Relaxed point defects in Zn3CdS4 (I-42m)

Each is one defect in a periodic cell, named by the atoms that it adds and removes. Nearby atoms may have rearranged, and its site needn't be the most stable one. Unless it was free, the lattice is the bulk crystal's, which may come from another functional.

One S vacancy (Cd6S23Zn18, charge +2), loosely relaxed in r2SCAN:
47
Lattice="2.7579 -8.2738 -5.4916 2.7579 8.2738 -5.4916 8.2738 -2.7579 5.4916" pbc="T T T"
Zn 5.529 -2.764 -8.307
Zn 8.626 -0.333 -7.888
Zn 5.202 3.113 -7.913
S 4.031 -4.026 -6.974
S 6.951 -1.488 -6.918
S 4.052 1.442 -6.94
Cd 5.802 -5.224 -5.792
Zn 8.29 -2.776 -5.456
Zn 2.782 -2.709 -5.506
Cd 5.535 0.023 -5.46
Cd 11.021 -0.004 -5.456
Zn 8.253 2.734 -5.477
Cd 5.499 5.498 -5.448
S 4.056 -1.452 -4.06
S 6.977 -4.049 -3.993
S 12.53 -3.99 -4.046
S 9.553 -1.445 -4.049
S 6.994 1.464 -4.032
S 4.056 4.016 -4.043
Zn 8.319 -5.533 -2.752
Zn 10.984 -2.737 -2.766
Zn 2.756 0.008 -2.786
Zn 10.99 2.742 -2.785
Zn 8.267 5.469 -2.788
Zn 5.495 -2.709 -2.746
Zn 8.273 0.004 -2.721
Zn 5.537 2.728 -2.743
S 9.693 -9.697 -1.488
S 6.817 -6.798 -1.454
S 9.746 -4.217 -1.457
S 1.331 -1.341 -1.488
S 4.235 -4.215 -1.443
S 6.812 -1.295 -1.447
S 4.218 1.252 -1.441
S 9.745 1.3 -1.437
S 6.811 4.215 -1.442
Zn 10.72 5.207 -0.366
Cd 8.267 -2.768 -0.023
Zn 5.563 0.013 0
Zn 11.007 -0.015 0.008
Cd 8.275 2.751 0.012
S 9.728 -6.782 1.397
S 6.805 -4.233 1.418
S 4.241 -1.311 1.411
S 9.728 -1.312 1.435
S 6.824 1.292 1.445
Zn 8.298 -0.01 2.704

One S vacancy (Cd6S23Zn18, charge -2), relaxed in r2SCAN:
47
Lattice="2.7579 -8.2738 -5.4916 2.7579 8.2738 -5.4916 8.2738 -2.7579 5.4916" pbc="T T T"
Zn 5.343 0.645 -10.43
Zn 5.318 2.412 -8.738
Zn 5.531 -2.808 -8.131
S 7.057 -1.335 -7.072
S 4.024 1.451 -6.925
S 4.186 -4.204 -6.778
Zn 8.226 -2.713 -5.562
Zn 2.825 -2.798 -5.524
Cd 5.554 -0.005 -5.537
Zn 2.764 2.76 -5.471
Cd 5.295 -6.188 -4.847
S 6.939 -4.086 -4.163
S 9.587 -1.478 -4.079
S 4.074 -1.44 -4.064
S 6.99 1.481 -4.063
S 4.072 4.074 -4.065
S 12.538 -4.075 -3.991
Zn 5.635 -8.065 -3.075
Zn 8.242 -5.478 -2.796
Zn 5.51 -2.843 -2.799
Zn 8.307 0.007 -2.783
Zn 11.038 -2.795 -2.732
Zn 2.767 -0.008 -2.683
Zn 5.485 2.749 -2.739
S 4.163 -4.361 -1.609
S 9.724 -9.728 -1.49
S 6.839 -1.325 -1.507
S 6.821 4.227 -1.464
S 6.881 -6.823 -1.432
S 9.742 -4.245 -1.448
S 4.199 1.341 -1.416
S 9.748 1.318 -1.443
S 1.249 -1.147 -1.327
Cd 2.752 -2.803 -0.176
Zn 5.505 -5.51 -0.086
Zn 5.528 -0.006 -0.067
Cd 8.353 -8.235 0.034
Cd 8.287 -2.757 -0.001
Cd 8.299 2.801 0.018
S 4.274 -1.4 1.321
S 6.801 -4.232 1.408
S 6.825 1.295 1.428
S 9.708 -6.655 1.48
S 9.734 -1.29 1.453
Zn 5.532 -2.759 2.708
Zn 8.3 -5.375 2.832
Zn 8.314 0.047 2.803

One S vacancy (Cd6S23Zn18, charge +1, atomic moments summing to 0.4 μB), relaxed in r2SCAN:
47
Lattice="2.7579 -8.2738 -5.4916 2.7579 8.2738 -5.4916 8.2738 -2.7579 5.4916" pbc="T T T"
Zn 5.542 -2.804 -8.237
Zn 5.329 3.039 -8.053
Zn 8.543 -0.2 -8.026
S 4.085 1.469 -6.972
S 4.11 -4.101 -6.915
S 6.973 -1.443 -6.947
Zn 2.817 -2.734 -5.558
Zn 8.234 -2.805 -5.487
Cd 5.536 0.028 -5.471
Cd 11.017 -0.014 -5.477
Zn 8.252 2.741 -5.478
Cd 5.51 5.519 -5.47
Cd 5.242 -5.776 -5.254
S 6.903 -4.112 -4.096
S 4.062 -1.45 -4.069
S 9.537 -1.467 -4.07
S 4.07 4.04 -4.06
S 12.573 -4 -4.043
S 6.969 1.487 -4.021
Zn 8.289 -5.472 -2.795
Zn 5.544 -2.739 -2.787
Zn 11.026 -2.73 -2.794
Zn 2.808 0.038 -2.761
Zn 8.271 0.006 -2.744
Zn 5.487 2.755 -2.69
S 9.718 -9.702 -1.487
S 6.831 -6.778 -1.458
S 9.765 -4.201 -1.483
S 1.337 -1.32 -1.502
S 6.82 -1.295 -1.462
S 9.75 1.302 -1.452
S 4.246 -4.198 -1.448
S 4.167 1.33 -1.376
S 6.826 4.229 -1.443
Zn 10.876 5.347 -0.245
Cd 8.295 -2.75 -0.032
Zn 5.551 0.039 -0.038
Zn 11.029 -0.004 -0.005
Cd 8.301 2.775 0.011
S 9.735 -6.769 1.376
S 6.82 -4.217 1.404
S 4.259 -1.297 1.406
S 9.745 -1.301 1.429
S 6.828 1.311 1.435
Zn 8.246 -5.52 2.704
Zn 5.521 -2.793 2.711
Zn 8.313 0.029 2.717

One S vacancy (Cd6S23Zn18, charge -1, atomic moments summing to 0.5 μB), relaxed in r2SCAN:
47
Lattice="2.7579 -8.2738 -5.4916 2.7579 8.2738 -5.4916 8.2738 -2.7579 5.4916" pbc="T T T"
Zn 5.534 -2.806 -8.163
S 7.039 -1.363 -7.041
S 4.088 1.458 -7.005
S 4.178 -4.18 -6.8
Zn 2.807 -2.792 -5.534
Zn 8.209 -2.764 -5.537
Cd 5.533 0.001 -5.526
Zn 2.801 2.752 -5.524
Zn 2.788 -7.752 -5.072
Cd 5.163 -6.123 -4.922
S 6.881 -4.138 -4.162
S 9.547 -1.484 -4.073
S 4.058 -1.441 -4.067
S 4.074 4.059 -4.068
S 12.588 -4.004 -4.006
S 6.953 1.483 -4.036
Zn 2.732 -5.751 -3.146
Zn 5.629 -8.184 -2.96
Zn 8.255 -5.481 -2.819
Zn 5.499 -2.831 -2.803
Zn 11.032 -2.78 -2.75
Zn 8.279 0.01 -2.765
Zn 2.772 0.006 -2.702
Zn 5.456 2.744 -2.689
S 4.139 -4.342 -1.595
S 6.822 -6.793 -1.473
S 9.74 -4.241 -1.467
S 6.815 -1.331 -1.503
S 9.756 1.315 -1.453
S 9.747 -9.697 -1.438
S 4.15 1.337 -1.351
S 6.824 4.22 -1.446
S 1.255 -1.144 -1.334
Cd 2.74 -2.786 -0.132
Zn 5.543 0.004 -0.053
Cd 8.266 -8.239 0.002
Zn 5.464 -5.505 -0.047
Cd 8.29 -2.753 -0.009
Cd 8.346 2.823 0.02
S 9.706 -6.727 1.441
S 6.802 -4.226 1.414
S 4.277 -1.376 1.354
S 9.757 -1.284 1.423
S 6.852 1.309 1.418
Zn 8.306 -5.403 2.817
Zn 5.55 -2.759 2.758
Zn 8.327 0.049 2.783

One Cd vacancy (Cd5S24Zn18, charge -2), relaxed in r2SCAN:
47
Lattice="2.7579 -8.2738 -5.4916 2.7579 8.2738 -5.4916 8.2738 -2.7579 5.4916" pbc="T T T"
Zn 5.523 -0.013 -10.967
Zn 5.596 -2.694 -8.17
Zn 8.192 -0.055 -8.168
Zn 5.461 2.694 -8.154
S 4.055 -4.045 -6.948
S 6.885 -1.362 -6.836
S 4.156 1.356 -6.846
Zn 8.211 -2.692 -5.551
Zn 2.832 2.685 -5.556
Cd 5.516 -5.502 -5.49
Cd 11.013 0.009 -5.466
Zn 8.201 2.69 -5.452
Cd 5.511 5.486 -5.492
Zn 2.833 -2.691 -5.434
S 4.154 -1.362 -4.15
S 4.053 -6.97 -4.054
S 6.881 1.37 -4.148
S 12.492 -4.058 -4.042
S 6.983 -4.043 -4.045
S 9.563 -1.479 -4.043
S 4.031 4.048 -4.044
Zn 5.445 -2.695 -2.817
Zn 2.839 -0.063 -2.817
Zn 8.217 0.063 -2.826
Zn 5.564 2.692 -2.828
Zn 8.266 -5.51 -2.741
Zn 11.09 -2.692 -2.684
Zn 11.032 2.734 -2.744
Zn 8.27 5.504 -2.745
S 6.809 -6.817 -1.455
S 4.234 -4.216 -1.456
S 1.308 -1.294 -1.459
S 6.817 -1.297 -1.453
S 6.796 4.214 -1.458
S 9.734 -9.732 -1.434
S 9.745 -4.226 -1.443
S 4.214 1.303 -1.439
S 9.731 1.278 -1.44
Cd 8.281 -2.754 -0.01
Zn 5.501 -0.015 -0.012
Cd 8.282 2.77 -0.012
S 9.76 -6.812 1.447
S 6.809 -4.233 1.432
S 9.746 -1.296 1.446
S 6.808 1.291 1.432
S 4.204 -1.295 1.456
Zn 8.288 0 2.739

One Cd vacancy (Cd5S24Zn18, charge -1, atomic moments summing to 0.7 μB), relaxed in r2SCAN:
47
Lattice="2.7579 -8.2738 -5.4916 2.7579 8.2738 -5.4916 8.2738 -2.7579 5.4916" pbc="T T T"
Zn 5.557 -2.714 -8.187
Zn 8.209 -0.036 -8.18
Zn 5.498 2.714 -8.188
S 4.051 -4.048 -6.945
S 6.916 -1.406 -6.868
S 4.11 1.411 -6.891
Cd 5.524 -5.503 -5.502
Zn 8.231 -2.712 -5.501
Cd 11.02 0.015 -5.476
Zn 2.801 2.691 -5.487
Zn 8.204 2.693 -5.453
Cd 5.517 5.495 -5.501
Zn 2.768 8.263 -5.483
Zn 2.838 -2.692 -5.431
S 4.168 -1.348 -4.174
S 6.879 1.369 -4.158
S 4.061 -6.973 -4.059
S 12.489 -4.058 -4.051
S 6.975 -4.039 -4.04
S 9.571 -1.465 -4.029
S 4.046 4.054 -4.039
Zn 5.45 -2.679 -2.815
Zn 2.849 -0.07 -2.813
Zn 8.202 0.058 -2.813
Zn 5.568 2.689 -2.818
Zn 8.268 -5.51 -2.745
Zn 11.072 -2.73 -2.694
Zn 11.036 2.741 -2.741
Zn 8.272 5.51 -2.744
S 6.812 -6.811 -1.454
S 4.239 -4.209 -1.463
S 1.312 -1.292 -1.461
S 6.791 4.222 -1.457
S 9.732 -9.734 -1.431
S 9.741 -4.232 -1.438
S 6.813 -1.294 -1.444
S 4.219 1.3 -1.444
S 9.745 1.262 -1.444
Cd 8.271 -2.762 -0.006
Zn 5.493 -0.01 -0.003
Cd 8.274 2.757 -0.013
S 9.761 -6.81 1.45
S 6.802 -4.239 1.44
S 6.806 1.29 1.434
S 4.199 -1.295 1.462
S 9.736 -1.312 1.462
Zn 8.277 -0.002 2.749

One Zn vacancy (Cd6S24Zn17, charge -2), relaxed in r2SCAN:
47
Lattice="2.7579 -8.2738 -5.4916 2.7579 8.2738 -5.4916 8.2738 -2.7579 5.4916" pbc="T T T"
Zn 5.513 -2.759 -8.238
S 4.033 1.488 -6.982
S 4.054 -4.042 -6.921
S 6.976 -1.461 -6.939
Cd 5.461 0.069 -5.574
Zn 2.844 -8.258 -5.453
Zn 8.249 -2.756 -5.492
Cd 5.438 -5.565 -5.418
S 6.969 -4.058 -4.053
S 9.565 -1.464 -4.072
S 4.086 -1.441 -4.055
S 6.979 1.474 -4.072
S 4.041 4.051 -4.068
S 4.029 -6.988 -4.005
S 12.487 -4.053 -4.048
Zn 5.488 -8.252 -2.811
Zn 8.294 0.027 -2.776
Zn 5.511 2.758 -2.77
Zn 8.249 -5.526 -2.739
Zn 5.491 -2.784 -2.685
Zn 11.044 -2.725 -2.693
Zn 2.765 -0.022 -2.739
S 4.239 -4.258 -1.497
S 9.718 -4.227 -1.454
S 1.302 -1.316 -1.451
S 6.841 -1.268 -1.456
S 9.736 -9.744 -1.416
S 6.826 -6.844 -1.446
S 4.216 1.315 -1.437
S 9.733 1.309 -1.442
S 6.809 4.219 -1.448
Zn 5.504 -5.46 -0.053
Cd 2.815 -2.839 -0.085
Cd 8.274 -2.761 0.004
Zn 11.047 -0.073 -0.038
Zn 5.5 -0.015 -0.002
Cd 8.283 2.762 0.002
Cd 8.341 -8.21 0.072
Zn 10.975 -5.524 0.057
S 4.219 -1.324 1.437
S 6.808 1.288 1.438
S 9.782 -6.811 1.486
S 6.811 -4.217 1.455
S 9.719 -1.291 1.474
Zn 8.324 -5.553 2.679
Zn 5.53 -2.75 2.75
Zn 8.265 0.004 2.785

One Zn vacancy (Cd6S24Zn17, charge -1, atomic moments summing to 0.7 μB), relaxed in r2SCAN:
47
Lattice="2.7579 -8.2738 -5.4916 2.7579 8.2738 -5.4916 8.2738 -2.7579 5.4916" pbc="T T T"
Zn 5.515 -2.763 -8.24
S 4.047 1.512 -7.013
S 4.058 -4.047 -6.925
S 6.968 -1.464 -6.929
Cd 5.459 0.081 -5.575
Zn 8.256 -2.762 -5.49
Zn 2.786 2.684 -5.525
Zn 2.812 -8.272 -5.447
Cd 5.459 -5.549 -5.434
S 9.561 -1.469 -4.063
S 4.084 -1.437 -4.059
S 6.982 1.479 -4.075
S 4.046 4.049 -4.067
S 4.05 -7.004 -4.027
S 6.976 -4.052 -4.048
S 12.482 -4.061 -4.042
Zn 5.486 -8.274 -2.776
Zn 8.289 0.027 -2.773
Zn 5.506 2.752 -2.765
Zn 8.255 -5.521 -2.743
Zn 5.499 -2.775 -2.691
Zn 11.051 -2.725 -2.692
Zn 2.764 -0.017 -2.738
Zn 8.278 5.515 -2.737
S 4.237 -4.265 -1.525
S 6.837 -1.267 -1.454
S 9.736 -9.75 -1.423
S 6.82 -6.837 -1.446
S 9.719 -4.221 -1.449
S 1.313 -1.311 -1.433
S 4.215 1.307 -1.432
S 9.737 1.304 -1.438
S 6.809 4.212 -1.45
Cd 2.822 -2.851 -0.076
Zn 5.497 -5.459 -0.049
Zn 11.008 -5.511 0.031
Cd 8.275 -2.749 0.006
Zn 5.503 -0.013 0.004
Cd 8.274 2.755 0.008
Cd 8.321 -8.244 0.056
S 9.742 -6.771 1.447
S 4.212 -1.322 1.439
S 6.804 1.285 1.448
S 6.815 -4.223 1.451
S 9.729 -1.288 1.47
Zn 8.305 -5.533 2.732
Zn 8.268 0.002 2.779

One interstitial S atom (Cd6S25Zn18, charge -2), loosely relaxed in r2SCAN:
49
Lattice="2.7579 -8.2738 -5.4916 2.7579 8.2738 -5.4916 8.2738 -2.7579 5.4916" pbc="T T T"
Zn 5.515 2.648 -8.261
Zn 8.289 -0.132 -8.102
Zn 5.675 -3.146 -7.905
S 4.04 1.395 -6.952
S 6.947 -1.551 -6.822
S 4.3 -4.387 -6.401
Cd 5.456 -0.049 -5.473
Zn 8.303 2.662 -5.482
Cd 5.473 5.464 -5.539
Zn 2.852 -2.903 -5.446
Zn 8.294 -2.783 -5.365
Cd 11.172 -0.375 -5.437
Cd 5.796 -5.8 -5.086
S 11.901 -2.828 -4.828
S 4.11 3.963 -4.088
S 4.036 -1.496 -3.99
S 6.919 1.444 -4.048
S 4.071 -7.181 -3.94
S 9.325 -1.389 -3.866
S 7.055 -4.061 -3.844
S 12.02 -5.595 -3.44
Zn 10.952 -2.837 -2.761
Zn 2.7 0.035 -2.809
Zn 5.513 2.737 -2.752
Zn 11.007 2.682 -2.81
Zn 5.49 -2.795 -2.691
Zn 8.316 -5.642 -2.636
Zn 8.104 0.037 -2.639
S 6.726 4.321 -1.556
S 1.283 -1.328 -1.518
S 4.169 1.265 -1.504
S 9.702 1.303 -1.475
S 4.212 -4.318 -1.432
S 6.872 -6.979 -1.323
S 9.764 -4.304 -1.326
S 6.726 -1.344 -1.346
Cd 8.285 2.967 -0.159
Zn 11.039 0.002 -0.071
Cd 8.291 -2.781 0.029
Zn 5.347 -0.062 -0.008
S 6.541 1.395 1.197
S 6.788 -4.252 1.436
S 4.122 -1.37 1.439
S 9.758 -1.244 1.365
S 9.72 -6.913 1.452
Zn 8.487 0.526 2.488
Zn 5.612 -2.652 2.734
S 7.201 -1.158 3.584
Zn 8.37 -2.492 5.18

One interstitial S atom (Cd6S25Zn18, charge -1, atomic moments summing to 0.7 μB), loosely relaxed in r2SCAN:
49
Lattice="2.7579 -8.2738 -5.4916 2.7579 8.2738 -5.4916 8.2738 -2.7579 5.4916" pbc="T T T"
Zn 5.511 2.688 -8.251
Zn 8.309 -0.101 -8.157
Zn 5.761 -3.09 -7.967
S 4.045 1.396 -6.954
S 7.002 -1.527 -6.845
S 4.21 -4.331 -6.544
Zn 2.797 -2.848 -5.465
Cd 11.103 -0.245 -5.462
Cd 5.476 -0.062 -5.493
Zn 8.297 2.691 -5.499
Cd 5.49 5.475 -5.526
Zn 8.321 -2.802 -5.412
Cd 5.709 -5.756 -5.193
S 11.928 -3.127 -4.789
S 6.94 1.438 -4.071
S 4.11 3.944 -4.099
S 4.054 -7.133 -3.952
S 4.029 -1.489 -4.012
S 9.404 -1.388 -3.953
S 7.034 -4.068 -3.931
S 12.08 -5.353 -3.355
Zn 2.714 0.019 -2.775
Zn 5.513 2.704 -2.769
Zn 11.011 2.706 -2.778
Zn 8.299 -5.577 -2.656
Zn 5.505 -2.786 -2.724
Zn 10.946 -2.791 -2.733
Zn 8.158 0.028 -2.698
S 1.288 -1.322 -1.488
S 4.198 1.254 -1.47
S 9.725 1.269 -1.469
S 6.728 4.25 -1.545
S 6.855 -6.92 -1.376
S 4.22 -4.282 -1.447
S 6.767 -1.332 -1.393
S 9.708 -4.247 -1.323
Cd 8.221 2.779 -0.152
Zn 5.42 -0.066 0.002
Zn 11.024 -0.043 -0.045
Cd 8.251 -2.755 0.071
S 6.639 1.328 1.318
S 4.163 -1.365 1.439
S 9.729 -1.237 1.432
S 9.716 -6.887 1.452
S 6.776 -4.259 1.459
Zn 8.432 0.413 2.594
Zn 5.565 -2.714 2.77
S 7.101 -1.231 3.744
Zn 8.362 -2.545 5.259

One interstitial Cd atom (Cd7S24Zn18, charge +2), loosely relaxed in r2SCAN:
49
Lattice="2.7579 -8.2738 -5.4916 2.7579 8.2738 -5.4916 8.2738 -2.7579 5.4916" pbc="T T T"
Zn 5.548 -2.744 -8.209
Zn 8.26 0.03 -8.207
S 4.087 1.458 -6.955
S 4.101 -4.024 -6.9
S 6.985 -1.438 -6.926
Zn 2.785 -8.234 -5.457
Cd 5.531 -5.514 -5.466
Zn 2.782 -2.768 -5.462
Zn 8.273 -2.725 -5.515
Cd 5.523 -0.003 -5.504
Zn 8.268 2.746 -5.498
Zn 2.954 2.766 -5.49
S 7.002 -4.031 -4.059
S 9.596 -1.474 -4.074
S 6.956 1.482 -4.067
S 4.073 -6.953 -4.032
S 12.555 -4.006 -3.99
S 4.073 -1.454 -4.047
S 4.074 4.082 -4.022
Zn 8.284 0.009 -2.938
Zn 5.429 -2.875 -2.828
Zn 5.532 2.773 -2.761
Zn 2.778 -5.509 -2.74
Zn 8.208 -5.413 -2.661
Zn 11.05 -2.723 -2.747
Zn 2.847 -0.106 -2.637
S 9.805 -4.239 -1.464
S 6.783 -1.331 -1.481
S 4.221 1.334 -1.462
S 9.776 1.352 -1.468
S 6.791 4.262 -1.484
S 9.728 -9.746 -1.409
S 6.831 -6.794 -1.436
S 4.213 -4.222 -1.417
S 1.309 -1.28 -1.401
Cd 8.286 -8.243 0.01
Cd 8.282 -2.987 0.006
Cd 2.777 -2.752 0.023
Zn 5.354 0.026 0.02
Cd 8.29 -0.001 0.003
Cd 8.295 3.026 0.009
S 9.752 -6.801 1.457
S 6.773 -4.244 1.486
S 4.202 -1.274 1.48
S 9.785 -1.329 1.493
S 6.807 1.348 1.482
Zn 8.383 -5.411 2.681
Zn 5.515 -2.718 2.747
Zn 8.297 0.009 2.958

One interstitial Cd atom (Cd7S24Zn18, charge +1, atomic moments summing to 0.6 μB), relaxed in r2SCAN:
49
Lattice="2.7579 -8.2738 -5.4916 2.7579 8.2738 -5.4916 8.2738 -2.7579 5.4916" pbc="T T T"
Zn 5.543 -2.741 -8.226
Zn 8.265 0.028 -8.211
S 4.096 -4.035 -6.932
S 6.985 -1.441 -6.929
S 4.073 1.459 -6.944
Zn 2.795 -8.255 -5.476
Cd 5.524 -5.523 -5.489
Zn 2.774 -2.758 -5.514
Zn 8.27 -2.733 -5.504
Cd 5.524 0.004 -5.492
Zn 2.889 2.763 -5.477
Zn 8.257 2.761 -5.479
Cd 5.54 5.514 -5.465
S 6.977 -4.038 -4.074
S 4.055 -1.47 -4.078
S 9.587 -1.464 -4.067
S 4.067 -6.959 -4.037
S 12.537 -4.009 -4.011
S 6.96 1.485 -4.043
S 4.076 4.072 -4.022
Zn 8.274 0.004 -2.867
Zn 5.411 -2.874 -2.837
Zn 2.754 -5.516 -2.748
Zn 8.17 -5.411 -2.653
Zn 11.039 -2.731 -2.742
Zn 5.532 2.779 -2.731
Zn 2.901 -0.087 -2.633
S 9.761 -4.204 -1.453
S 6.706 -1.379 -1.542
S 9.853 1.398 -1.538
S 6.815 4.262 -1.463
S 9.74 -9.74 -1.409
S 6.796 -6.796 -1.407
S 4.19 -4.241 -1.428
S 1.349 -1.279 -1.406
S 4.272 1.326 -1.411
Cd 8.286 -8.242 0.007
Cd 8.283 -2.871 0.011
Zn 5.43 0.004 0.049
Cd 8.294 0.014 0.005
Cd 8.296 2.932 0.011
S 9.777 -6.793 1.422
S 6.797 -4.214 1.457
S 4.21 -1.285 1.488
S 9.866 -1.377 1.567
S 6.733 1.4 1.561
Zn 8.4 -5.401 2.668
Zn 5.538 -2.727 2.751
Zn 8.293 0.001 2.887

One interstitial Zn atom (Cd6S24Zn19, charge +2), loosely relaxed in r2SCAN:
49
Lattice="2.7579 -8.2738 -5.4916 2.7579 8.2738 -5.4916 8.2738 -2.7579 5.4916" pbc="T T T"
Zn 5.692 -2.768 -8.219
Zn 8.274 -0.011 -8.245
Zn 5.518 2.767 -8.211
S 4.066 -4.067 -6.922
S 6.998 -1.434 -6.907
S 4.082 1.479 -6.899
Zn 8.277 -2.751 -5.489
Cd 5.531 0.012 -5.466
Zn 2.772 2.773 -5.482
Zn 8.244 2.753 -5.491
Cd 5.569 -5.616 -5.388
Zn 2.767 -2.762 -5.347
S 6.952 -4.02 -4.061
S 9.558 -1.454 -4.068
S 4.077 4.056 -4.073
S 4.009 -7.008 -4.031
S 12.46 -4.089 -4.017
S 4.076 -1.444 -4.025
S 6.982 1.473 -4.029
Zn 11.034 -5.516 -2.852
Zn 8.282 0.01 -2.772
Zn 5.518 2.764 -2.772
Zn 8.111 -5.49 -2.727
Zn 5.504 -2.751 -2.721
Zn 11.029 -2.585 -2.728
Zn 2.764 -0.017 -2.734
S 6.837 -1.284 -1.465
S 4.215 1.321 -1.463
S 9.776 1.26 -1.476
S 6.773 4.267 -1.492
S 9.702 -9.766 -1.429
S 6.782 -6.824 -1.439
S 4.228 -4.217 -1.448
S 9.734 -4.21 -1.422
S 1.306 -1.311 -1.449
Cd 8.277 2.77 -0.277
Zn 0.063 0.035 -0.073
Zn 5.46 -0.048 -0.098
Cd 8.265 -8.259 -0.002
Cd 2.794 -2.747 -0.002
Cd 8.185 -2.684 0.093
S 6.805 -4.251 1.442
S 4.249 -1.259 1.436
S 9.772 -1.307 1.439
S 9.73 -6.836 1.461
S 6.848 1.336 1.457
Zn 8.289 -5.517 2.735
Zn 5.516 -2.766 2.703
Zn 8.282 -0.161 2.757

S in place of one Cd atom (Cd5S25Zn18, charge +2), loosely relaxed in r2SCAN:
48
Lattice="2.7579 -8.2738 -5.4916 2.7579 8.2738 -5.4916 8.2738 -2.7579 5.4916" pbc="T T T"
Zn 5.493 -2.749 -8.236
Zn 8.265 0.017 -8.213
S 4.088 -4.072 -6.937
S 4.009 1.565 -6.948
S 7.019 -1.503 -6.84
Zn 8.358 -2.829 -5.451
Cd 5.489 -5.528 -5.427
S 5.538 -0.025 -5.389
S 6.732 1.17 -4.214
S 12.514 -4.056 -4.053
S 9.634 -1.473 -4.07
S 4.246 -1.323 -4.13
S 4.02 4.094 -4.088
S 4.026 -7.011 -4.027
S 7.017 -4.078 -4.037
Zn 2.768 -5.499 -2.776
Zn 8.254 5.521 -2.751
Zn 8.315 -5.527 -2.72
Zn 5.649 -2.79 -2.705
Zn 11.081 -2.761 -2.741
Zn 2.715 0.107 -2.714
Zn 5.291 2.838 -2.656
Zn 8.363 -0.201 -2.646
S 9.734 -9.761 -1.453
S 4.201 -4.164 -1.494
S 1.309 -1.301 -1.521
S 9.682 1.308 -1.499
S 6.799 4.161 -1.503
S 6.841 -6.839 -1.446
S 9.744 -4.176 -1.437
S 6.809 -1.306 -1.384
S 4.204 1.275 -1.397
Zn 5.548 -5.469 -0.176
Zn 11.056 -5.499 -0.099
Cd 8.355 -8.246 0.009
Cd 2.75 -2.714 -0.017
Zn 10.96 0.039 -0.006
Cd 8.265 2.757 0.02
Cd 8.234 -2.832 0.069
Zn 5.518 0.006 0.068
S 9.81 -6.727 1.429
S 6.693 -4.31 1.438
S 9.709 -1.294 1.423
S 4.185 -1.292 1.471
S 6.825 1.296 1.466
Zn 8.257 -5.524 2.705
Zn 8.267 -0.013 2.759
Zn 8.288 -2.78 5.459

S in place of one Cd atom (Cd5S25Zn18, charge +1, atomic moments summing to 0.7 μB), loosely relaxed in r2SCAN:
48
Lattice="2.7579 -8.2738 -5.4916 2.7579 8.2738 -5.4916 8.2738 -2.7579 5.4916" pbc="T T T"
Zn 5.527 -2.734 -8.279
S 4.094 -4.039 -6.957
S 7.03 -1.507 -7.01
S 4.024 1.505 -7.014
Zn 8.29 -2.764 -5.557
Cd 5.502 5.53 -5.488
Cd 5.494 -5.479 -5.437
S 5.569 -0.084 -5.065
S 4.041 -6.992 -4.075
S 12.484 -4.06 -4.079
S 7.017 -4.036 -4.053
S 9.585 -1.466 -4.12
S 4.015 4.04 -4.107
S 4.197 -1.332 -3.974
S 6.794 1.275 -4.007
Zn 5.503 -8.278 -2.772
Zn 2.751 -5.542 -2.78
Zn 11.053 -2.736 -2.781
Zn 11.026 2.732 -2.758
Zn 8.253 5.515 -2.753
Zn 8.29 -5.51 -2.742
Zn 5.632 -2.818 -2.667
Zn 8.33 -0.138 -2.706
Zn 2.699 0.121 -2.668
Zn 5.362 2.806 -2.702
S 9.724 -9.74 -1.46
S 6.825 -6.839 -1.463
S 4.192 -4.211 -1.471
S 9.734 -4.167 -1.451
S 1.296 -1.3 -1.484
S 9.704 1.28 -1.485
S 6.81 4.164 -1.5
S 6.84 -1.321 -1.382
S 4.202 1.31 -1.376
Zn 5.524 -5.518 -0.128
Zn 11.062 -5.476 -0.109
Zn 11.017 -0.041 -0.055
Cd 8.337 -8.233 0.013
Zn 5.528 -0.003 0.034
Cd 8.27 2.742 -0.012
Zn 11.013 5.508 -0.023
Cd 8.248 -2.828 0.083
S 9.827 -6.714 1.421
S 6.713 -4.322 1.446
S 4.218 -1.301 1.433
S 9.713 -1.287 1.437
S 6.815 1.303 1.454
Zn 8.265 0.01 2.76

S in place of one Zn atom (Cd6S25Zn17, charge +2), loosely relaxed in r2SCAN:
48
Lattice="2.7579 -8.2738 -5.4916 2.7579 8.2738 -5.4916 8.2738 -2.7579 5.4916" pbc="T T T"
S 5.498 -0.042 -10.728
Zn 5.675 -2.866 -8.128
Zn 8.406 -0.173 -8.136
Zn 5.34 2.888 -8.142
S 4.044 -4.026 -6.964
S 6.985 -1.458 -6.873
S 4.051 1.464 -6.896
Cd 5.51 -5.51 -5.573
Zn 8.277 -2.797 -5.451
Zn 8.253 2.738 -5.494
Cd 5.521 0.013 -5.431
S 6.931 -4.094 -4.067
S 9.557 -1.445 -4.065
S 4.088 4.047 -4.061
S 3.933 -7.118 -4.023
S 4.037 -1.466 -4.044
S 6.986 1.473 -4.028
S 12.579 -3.994 -3.94
Zn 8.267 -5.524 -2.784
Zn 5.515 -2.758 -2.766
Zn 2.78 0.045 -2.78
Zn 10.983 2.737 -2.785
Zn 8.264 0.005 -2.738
Zn 5.534 2.752 -2.732
Zn 10.903 -2.622 -2.632
S 9.651 -9.618 -1.563
S 6.772 -6.799 -1.504
S 4.231 -4.27 -1.502
S 9.729 -4.227 -1.478
S 1.38 -1.377 -1.523
S 6.814 -1.309 -1.471
S 6.82 4.254 -1.455
S 4.223 1.292 -1.443
S 9.749 1.295 -1.439
Cd 8.279 2.777 -0.079
Cd 8.221 -8.241 -0.027
Zn 11.038 -5.475 -0.018
Cd 2.817 -2.807 -0.018
Cd 8.268 -2.756 -0.018
Zn 5.562 0.012 -0.031
Zn 11.012 0.016 0.032
S 9.715 -6.791 1.387
S 6.81 -4.232 1.409
S 4.247 -1.297 1.389
S 9.723 -1.289 1.435
S 6.839 1.344 1.397
Zn 5.517 -2.779 2.693
Zn 8.29 0.048 2.681
